Relaxed structures from a DFT study of these cases:
- tetrakis(dimethylamido)hafnium adsorbed on a full inhibitor layer of N,N-dimethylaniline (bound by PhNMe2 → C8H10N* + ½ H2; 2.0 per nm²) on bare W(110)
- the reaction Hf(NMe2)4 → C8H23HfN4* + H* (by C-H scission; Hf(NMe2)4 = tetrakis(dimethylamido)hafnium) at a full inhibitor layer of N,N-dimethylaniline (bound by PhNMe2 → C8H10N* + ½ H2; 2.0 per nm²) on bare W(110)
- the reaction Hf(NMe2)4 → Hf(NMe2)3* + NMe2* (Hf(NMe2)4 = tetrakis(dimethylamido)hafnium) at a full inhibitor layer of N,N-dimethylaniline (bound by PhNMe2 → C8H10N* + ½ H2; 2.0 per nm²) on bare W(110)
- tetrakis(dimethylamido)hafnium adsorbed on a full inhibitor layer of N,N-dimethylaniline (bound by PhNMe2 → C8H10N* + ½ H2; 2.0 per nm²), less one molecule per cell, on bare W(110)
- the reaction Hf(NMe2)4 → C8H23HfN4* + H* (by C-H scission; Hf(NMe2)4 = tetrakis(dimethylamido)hafnium) at a full inhibitor layer of N,N-dimethylaniline (bound by PhNMe2 → C8H10N* + ½ H2; 2.0 per nm²), less one molecule per cell, on bare W(110)

They can include metastable forms and reference structures, such as a clean host or a free molecule. Learned potentials proposed many of the starting structures, and made any amorphous part.

A slab (C24H44HfN6W84), relaxed in r2SCAN+rVV10 with the first 42 atoms held:
159
Lattice="12.9382 0 0 -5.9863 11.47 0 0 0 27.5" pbc="T T F"
W 3.862 0.273 6
W 11.586 0.819 6
W 6.373 1.365 6
W 1.159 1.912 6
W 8.883 2.458 6
W 3.669 3.004 6
W -1.545 3.55 6
W 6.179 4.096 6
W 0.965 4.643 6
W 8.69 5.189 6
W 3.476 5.735 6
W -1.738 6.281 6
W 5.986 6.827 6
W 0.772 7.374 6
W 8.497 7.92 6
W 3.283 8.466 6
W -1.931 9.012 6
W 5.793 9.558 6
W 0.579 10.104 6
W -4.635 10.651 6
W 3.09 11.197 6
W 0 0 8.235
W 7.724 0.546 8.235
W 2.51 1.092 8.235
W 10.235 1.639 8.235
W 5.021 2.185 8.235
W -0.193 2.731 8.235
W 7.531 3.277 8.235
W 2.317 3.823 8.235
W 10.042 4.37 8.235
W 4.828 4.916 8.235
W -0.386 5.462 8.235
W 7.338 6.008 8.235
W 2.124 6.554 8.235
W -3.09 7.101 8.235
W 4.635 7.647 8.235
W -0.579 8.193 8.235
W 7.145 8.739 8.235
W 1.931 9.285 8.235
W -3.283 9.832 8.235
W 4.441 10.378 8.235
W -0.772 10.924 8.235
W 3.846 0.261 10.463
W 11.588 0.804 10.48
W 6.365 1.361 10.451
W 1.144 1.891 10.475
W 8.871 2.465 10.453
W 3.674 3.01 10.462
W -1.552 3.54 10.463
W 6.205 4.104 10.461
W 0.966 4.645 10.473
W 8.695 5.214 10.455
W 3.478 5.742 10.457
W -1.729 6.304 10.501
W 5.992 6.813 10.484
W 0.766 7.376 10.467
W 8.495 7.945 10.507
W 3.276 8.46 10.469
W -1.938 9.013 10.479
W 5.794 9.55 10.484
W 0.573 10.076 10.473
W -4.636 10.644 10.491
W 3.082 11.212 10.463
W 2.529 1.147 12.598
W 5.078 2.129 12.605
W 7.528 3.265 12.557
W 2.36 3.785 12.618
W 10.046 4.339 12.639
W -0.373 5.45 12.593
W 7.194 8.767 12.646
W 1.905 9.264 12.587
W -0.739 10.905 12.592
W 12.853 -0.001 12.747
W 7.71 0.501 12.652
W 10.157 1.663 12.669
W -0.188 2.741 12.679
W 4.839 4.858 12.688
W 7.355 6.042 12.73
W 2.117 6.525 12.71
W -2.986 7.142 12.697
W 4.601 7.647 12.722
W 4.415 10.331 12.731
W -3.282 9.927 12.812
W -0.585 8.189 12.895
H 9.132 5.702 13.651
C -1.329 4.241 14.4
C 9.41 0.53 14.563
C 3.335 4.801 14.571
C 7.475 7.396 14.592
H 1.933 1.074 14.69
C 11.53 1.769 14.709
C 5.399 6.096 14.717
H 8.337 0.524 14.847
N -0.647 2.991 14.813
H -0.744 5.066 14.839
C 2.528 6.003 14.821
C 3.231 7.265 14.771
C -2.076 7.542 14.795
C 4.111 10.717 14.842
C 5.556 10.777 14.834
C 12.323 0.537 14.862
H 3.707 1.008 14.93
C 10.103 1.784 14.869
H 2.842 3.854 14.868
H 10.609 4.325 14.884
C 4.768 4.808 14.857
N 6.837 6.119 14.868
C 4.683 7.365 14.873
H 6.888 8.265 14.919
H 8.422 7.401 15.111
N -0.745 8.135 15.05
N -3.235 10.592 15.094
H 2.711 8.136 15.159
C 2.756 0.569 15.268
H 9.572 2.595 15.347
H -2.11 6.555 15.268
H -2.845 8.149 15.275
H 6.021 9.918 15.294
H 5.229 4.002 15.406
H 1.728 5.894 15.532
H 3.63 9.999 15.501
Hf -1.154 10.183 15.495
H 0.158 0.558 15.624
H 5.464 1.927 15.59
H 5.076 8.099 15.575
H -5.227 10.178 15.645
H 7.185 4.288 15.839
H 0.816 4.031 15.871
H 0.038 6.355 15.855
C 0.175 3.162 16.014
C 7.403 5.346 15.977
H 8.486 5.474 15.962
H 1.069 7.779 16.021
C -4.222 10.034 16.023
H 7.157 1.941 16.065
C 0.041 7.428 16.05
H 0.808 2.295 16.172
H -4.074 8.971 16.178
N 6.181 0.079 16.254
H 2.589 0.863 16.315
C 6.17 1.513 16.316
H -0.466 3.311 16.891
H 7.001 5.695 16.934
H 2.21 11.398 16.895
H 1.269 9.906 17.026
H -4.135 10.507 17.008
H -0.349 7.598 17.054
C 1.213 10.996 17.125
H 5.903 1.892 17.32
H -2.432 7.671 17.311
N -1.692 9.65 17.479
C -2.324 8.475 18.04
H 4.725 0.132 18.165
H 1.012 11.212 18.186
H -3.331 8.699 18.432
C -1.703 10.67 18.515
H -1.747 8.075 18.891
H -2.731 10.891 18.852
H -1.152 10.345 19.412

A slab (C24H44HfN6W84), relaxed in r2SCAN+rVV10 with the first 42 atoms held:
159
Lattice="12.9382 0 0 -5.9863 11.47 0 0 0 27.5" pbc="T T F"
W 3.862 0.273 6
W 11.586 0.819 6
W 6.373 1.365 6
W 1.159 1.912 6
W 8.883 2.458 6
W 3.669 3.004 6
W -1.545 3.55 6
W 6.179 4.096 6
W 0.965 4.643 6
W 8.69 5.189 6
W 3.476 5.735 6
W -1.738 6.281 6
W 5.986 6.827 6
W 0.772 7.374 6
W 8.497 7.92 6
W 3.283 8.466 6
W -1.931 9.012 6
W 5.793 9.558 6
W 0.579 10.104 6
W -4.635 10.651 6
W 3.09 11.197 6
W 0 0 8.235
W 7.724 0.546 8.235
W 2.51 1.092 8.235
W 10.235 1.639 8.235
W 5.021 2.185 8.235
W -0.193 2.731 8.235
W 7.531 3.277 8.235
W 2.317 3.823 8.235
W 10.042 4.37 8.235
W 4.828 4.916 8.235
W -0.386 5.462 8.235
W 7.338 6.008 8.235
W 2.124 6.554 8.235
W -3.09 7.101 8.235
W 4.635 7.647 8.235
W -0.579 8.193 8.235
W 7.145 8.739 8.235
W 1.931 9.285 8.235
W -3.283 9.832 8.235
W 4.441 10.378 8.235
W -0.772 10.924 8.235
W 6.367 1.363 10.449
W 3.85 0.26 10.461
W 11.591 0.801 10.475
W 1.152 1.889 10.467
W 8.874 2.473 10.454
W 3.678 3.011 10.462
W -1.547 3.539 10.464
W 6.204 4.106 10.461
W 0.968 4.642 10.471
W 8.688 5.218 10.45
W 3.476 5.743 10.456
W -1.734 6.301 10.505
W 5.987 6.815 10.484
W 0.761 7.372 10.47
W 8.495 7.945 10.506
W 3.273 8.46 10.47
W -1.939 9.013 10.479
W 5.794 9.549 10.48
W 0.573 10.076 10.476
W -4.633 10.643 10.488
W 3.083 11.212 10.462
W 7.712 0.505 12.646
W 2.533 1.146 12.595
W 5.076 2.135 12.6
W 7.53 3.274 12.555
W 2.354 3.791 12.615
W -0.379 5.468 12.605
W 7.191 8.773 12.644
W 1.907 9.264 12.591
W -0.738 10.91 12.594
W 12.853 0 12.739
W 10.159 1.671 12.655
W -0.192 2.734 12.651
W 10.074 4.345 12.676
W 4.836 4.866 12.69
W 7.351 6.042 12.725
W 2.115 6.528 12.717
W -2.991 7.139 12.693
W 4.598 7.654 12.721
W 4.417 10.34 12.728
W -3.285 9.934 12.812
W -0.588 8.201 12.901
H 9.126 5.693 13.659
C -1.477 4.327 14.491
C 9.385 0.574 14.553
C 3.321 4.823 14.575
H -0.682 5.124 14.621
C 7.476 7.403 14.585
H 1.931 1.098 14.683
C 11.487 1.84 14.7
C 5.393 6.112 14.717
H 8.31 0.556 14.833
C 12.301 0.617 14.841
N -0.72 3.082 14.789
C 2.522 6.028 14.83
C 3.227 7.287 14.785
C -2.087 7.588 14.787
C 4.101 10.766 14.832
C 5.548 10.843 14.814
H 3.706 1.023 14.919
C 10.065 1.833 14.863
H 2.824 3.879 14.874
C 4.756 4.826 14.857
N 6.832 6.131 14.867
C 4.679 7.382 14.877
H 6.896 8.281 14.906
H 8.422 7.405 15.105
N -0.746 8.153 15.053
N -3.246 10.612 15.092
H 2.71 8.161 15.17
C 2.754 0.59 15.261
H 9.524 2.663 15.296
H -2.143 4.581 15.337
H -2.147 6.608 15.267
H -2.85 8.216 15.254
H 6.021 9.996 15.29
H 5.212 4.021 15.411
H 1.708 5.921 15.524
H 3.637 10.053 15.509
Hf -1.17 10.193 15.506
H 0.131 0.644 15.608
H 5.438 1.947 15.628
H 5.082 8.123 15.565
H -5.245 10.251 15.648
H 0.738 4.13 15.844
H 7.166 4.303 15.848
H 8.483 5.471 15.948
H -0.012 6.356 15.871
C 0.137 3.231 15.971
C 7.399 5.359 15.976
H 1.055 7.758 16.03
C -4.243 10.07 16.019
H 7.141 1.95 16.068
H 0.809 2.385 16.076
C 0.02 7.43 16.058
H -4.126 9.001 16.158
N 6.163 0.09 16.258
H 2.59 0.89 16.307
C 6.158 1.524 16.334
H -0.48 3.323 16.873
H 7.011 5.719 16.935
H 2.199 11.394 16.872
H 1.255 9.903 16.99
H -4.137 10.528 17.009
H -0.368 7.619 17.059
C 1.204 10.992 17.107
H 5.913 1.892 17.348
H -2.474 7.687 17.296
N -1.716 9.657 17.484
C -2.362 8.484 18.032
H 4.727 0.126 18.188
H 1.015 11.19 18.174
H -3.368 8.714 18.422
C -1.711 10.666 18.53
H -1.792 8.07 18.881
H -2.736 10.896 18.873
H -1.161 10.325 19.422
